Relaxed point defects in NbTeKO6 (P41)

Each is one defect in a periodic cell, named by the atoms that it adds and removes. Nearby atoms may have rearranged, and its site needn't be the most stable one. Unless it was free, the lattice is the bulk crystal's, which may come from another functional.

One O vacancy (K8Nb8O47Te8), relaxed in r2SCAN:
71
Lattice="7.2783 7.2783 0 0 14.5566 0 14.5566 14.5566 10.2933" pbc="T T T"
Te 3.598 16.418 0.009
Te 3.566 9.049 0.147
O 1.817 1.907 0.684
O 1.785 9.099 0.794
K 2.219 5.581 0.892
K 2.241 12.83 0.961
O 6.738 14.934 1.167
O 6.975 7.577 1.346
O 4 15.039 1.261
O 6.733 17.823 1.324
O 3.985 7.693 1.444
O 6.767 10.369 1.44
O 3.938 17.783 1.361
O 3.911 10.442 1.474
O 5.323 12.581 1.936
O 5.154 5.387 2.108
Nb 5.631 7.249 2.487
Nb 5.442 14.472 2.507
Te 5.414 18.109 2.638
Te 5.409 10.829 2.68
O 5.52 16.304 3.231
O 5.366 9.026 3.349
K 9.013 9.628 3.464
K 8.958 16.916 3.544
O 6.845 14.03 3.765
O 6.756 11.22 3.938
O 6.815 18.566 3.858
O 11.303 21.326 3.871
O 11.294 18.484 4.001
O 11.349 25.536 4.003
O 6.531 6.727 4.063
O 9.123 12.545 4.48
O 9.146 19.875 4.558
Te 11.026 12.722 5.123
Nb 7.339 12.785 5.103
Te 10.929 20.021 5.188
Nb 14.522 27.176 5.264
O 12.712 20.035 5.828
K 12.245 23.686 6.001
O 12.796 26.939 6.051
K 12.815 16.746 6.223
O 10.523 21.417 6.423
O 15.091 21.422 6.387
O 10.519 11.342 6.461
O 10.589 14.063 6.537
O 14.949 18.627 6.528
O 15.02 28.639 6.469
O 10.666 18.648 6.595
O 15.137 25.832 6.567
O 16.428 16.474 7.102
O 16.626 23.744 7.163
Te 16.361 18.274 7.719
Nb 16.449 21.887 7.681
Nb 16.355 29.154 7.698
Te 16.496 25.517 7.838
O 16.341 20.018 8.451
O 16.511 27.308 8.47
K 12.909 20.362 8.599
K 12.87 26.845 8.776
O 14.954 22.381 8.932
O 14.988 15.033 9.033
O 14.98 17.818 9.011
O 17.791 29.621 9.047
O 17.746 17.91 9.073
O 15.121 25.135 9.091
O 17.717 22.231 9.219
O 17.854 25.116 9.192
O 19.921 31.104 9.61
O 19.92 23.618 9.804
Nb 14.536 16.432 10.232
Nb 14.508 23.639 10.252
